Relaxed structures: Cmcm BaPd(010) on Fm-3m K2S(110)

6 cells of BaPd(010) on 3 of K2S(110), with [001] along [1-1-2]; the film is strained by −2.2% and −3.2% in the plane and +4.0% along its normal. The learned potential PET-MAD placed the film on the substrate, for up to three pairs of terminations. DFT then relaxed up to 6 Å on each side of the interface, with the rest of the substrate held and the rest of the film rigid, and the same atoms of each slab alone.

The interface (24 Ba, 42 K, 24 Pd and 21 S atoms), relaxed in r2SCAN+rVV10:
111
Lattice="5.2082 7.3655 0 -10.4163 7.3655 0 0 0 43.2" pbc="T T F"
K -7.815 5.657 7.528
K -2.607 5.657 7.528
K 2.602 5.657 7.528
K -7.815 9.076 7.529
K -2.607 9.076 7.529
K 2.602 9.076 7.529
S -5.212 7.364 7.696
S -0.004 7.364 7.696
S 5.204 7.364 7.696
S -2.61 3.683 10.044
S 2.598 3.683 10.044
S -2.61 11.048 10.044
K -0.003 1.86 10.156
K -5.211 5.505 10.161
K -0.003 5.505 10.161
K -5.211 9.226 10.156
K -0.003 9.226 10.156
K -5.211 12.871 10.161
S 0 0 12.708
K -2.604 1.841 12.708
K -7.812 5.524 12.708
K -2.604 5.524 12.708
K 2.604 5.524 12.708
S -5.208 7.365 12.708
S 0 7.366 12.708
K -7.812 9.207 12.708
K -2.604 9.207 12.708
K 0 1.841 15.312
S -2.604 3.683 15.312
S 2.604 3.683 15.312
K -5.208 5.524 15.312
K 0 5.524 15.312
K -5.208 9.207 15.312
K 0 9.207 15.312
S -2.604 11.048 15.312
K -5.208 12.889 15.312
S 0 0 17.916
K -2.604 1.841 17.916
K -7.812 5.524 17.916
K -2.604 5.524 17.916
K 2.604 5.524 17.916
S -5.208 7.365 17.916
S 0 7.366 17.916
K -7.812 9.207 17.916
K -2.604 9.207 17.916
K 0.01 1.86 20.419
K -5.203 5.502 20.422
K -5.228 12.809 20.446
S -2.6 3.679 20.535
S 2.567 3.694 20.542
K -5.177 9.27 20.464
S -2.552 11.023 20.539
K -0.025 5.548 20.609
K 0.034 9.174 20.596
S -5.215 7.419 22.916
S -5.178 14.65 22.897
K -7.805 5.629 22.977
K -7.813 9.068 22.979
K -2.298 1.846 23.073
K -2.917 5.455 23.13
K 2.598 5.569 23.199
K -2.552 9.13 23.19
S 0.032 7.363 23.286
Ba -4.847 7.892 26.033
Ba -5.442 14.215 26.026
Ba -0.977 5.71 26.098
Ba 1.133 9.036 26.121
Ba -8.23 10.413 26.428
Ba -2.006 11.7 26.415
Pd -0.931 2.543 26.929
Pd -4.108 4.833 26.918
Pd -5.119 11.052 27.001
Pd 1.946 6.1 27.163
Pd -7.742 7.371 27.222
Pd -1.797 8.643 27.163
Pd -2.977 6.693 28.671
Pd 3.128 8.047 28.677
Pd 0.504 4.287 28.777
Pd -6.433 9.258 28.79
Pd -0.341 10.453 28.776
Pd -3.824 12.845 28.784
Ba -2.522 3.691 29.453
Ba -5.94 6.158 29.6
Ba 0.075 7.368 29.602
Ba -9.53 8.581 29.599
Ba -3.44 9.783 29.564
Ba -6.815 12.325 29.568
Ba 0.513 4.301 32.246
Ba -2.959 6.756 32.246
Ba 3.117 7.984 32.246
Ba -6.431 9.211 32.246
Ba -0.355 10.439 32.246
Ba -3.827 12.894 32.246
Pd -2.521 3.691 33.102
Pd -5.993 6.146 33.102
Pd 0.083 7.374 33.102
Pd -9.466 8.601 33.102
Pd -3.389 9.829 33.102
Pd -6.861 12.284 33.102
Pd -1.216 5.535 34.701
Pd -4.688 7.99 34.701
Pd 1.388 9.217 34.701
Pd -8.16 10.445 34.701
Pd -2.084 11.672 34.701
Pd -5.556 14.128 34.701
Ba -0.782 2.466 35.679
Ba -4.254 4.922 35.679
Ba 1.822 6.149 35.679
Ba -7.726 7.377 35.679
Ba -1.65 8.604 35.679
Ba -5.122 11.06 35.679

The strained slab of Cmcm BaPd(010) alone (24 Ba and 24 Pd atoms), relaxed in r2SCAN+rVV10:
48
Lattice="5.2082 7.3655 0 -10.4163 7.3655 0 0 0 23.04" pbc="T T F"
Ba -1.216 5.535 6.749
Ba -4.683 8.002 6.746
Ba 1.391 9.217 6.745
Ba -8.158 10.448 6.746
Ba -2.076 11.679 6.749
Ba -5.553 14.129 6.745
Pd -0.783 2.468 7.728
Pd -4.257 4.922 7.726
Pd 1.815 6.14 7.723
Pd -7.729 7.377 7.728
Pd -1.645 8.601 7.732
Pd -5.119 11.045 7.721
Pd 0.516 4.298 9.334
Pd -2.957 6.763 9.332
Pd 3.123 7.982 9.325
Pd -6.43 9.214 9.332
Pd -0.346 10.45 9.336
Pd -3.825 12.893 9.322
Ba -2.522 3.692 10.175
Ba -5.991 6.152 10.172
Ba 0.089 7.371 10.176
Ba -9.462 8.599 10.171
Ba -3.386 9.832 10.178
Ba -6.858 12.282 10.174
Ba 0.52 4.301 12.863
Ba -2.952 6.756 12.863
Ba 3.124 7.983 12.863
Ba -6.425 9.211 12.863
Ba -0.348 10.438 12.863
Ba -3.821 12.893 12.863
Pd -2.515 3.691 13.718
Pd -5.987 6.146 13.718
Pd 0.089 7.373 13.718
Pd -9.459 8.601 13.718
Pd -3.383 9.829 13.718
Pd -6.855 12.284 13.718
Pd -1.209 5.534 15.317
Pd -4.681 7.989 15.317
Pd 1.395 9.217 15.317
Pd -8.154 10.444 15.317
Pd -2.077 11.672 15.317
Pd -5.55 14.127 15.317
Ba -0.775 2.466 16.295
Ba -4.247 4.921 16.295
Ba 1.829 6.149 16.295
Ba -7.72 7.376 16.295
Ba -1.643 8.604 16.295
Ba -5.115 11.059 16.295
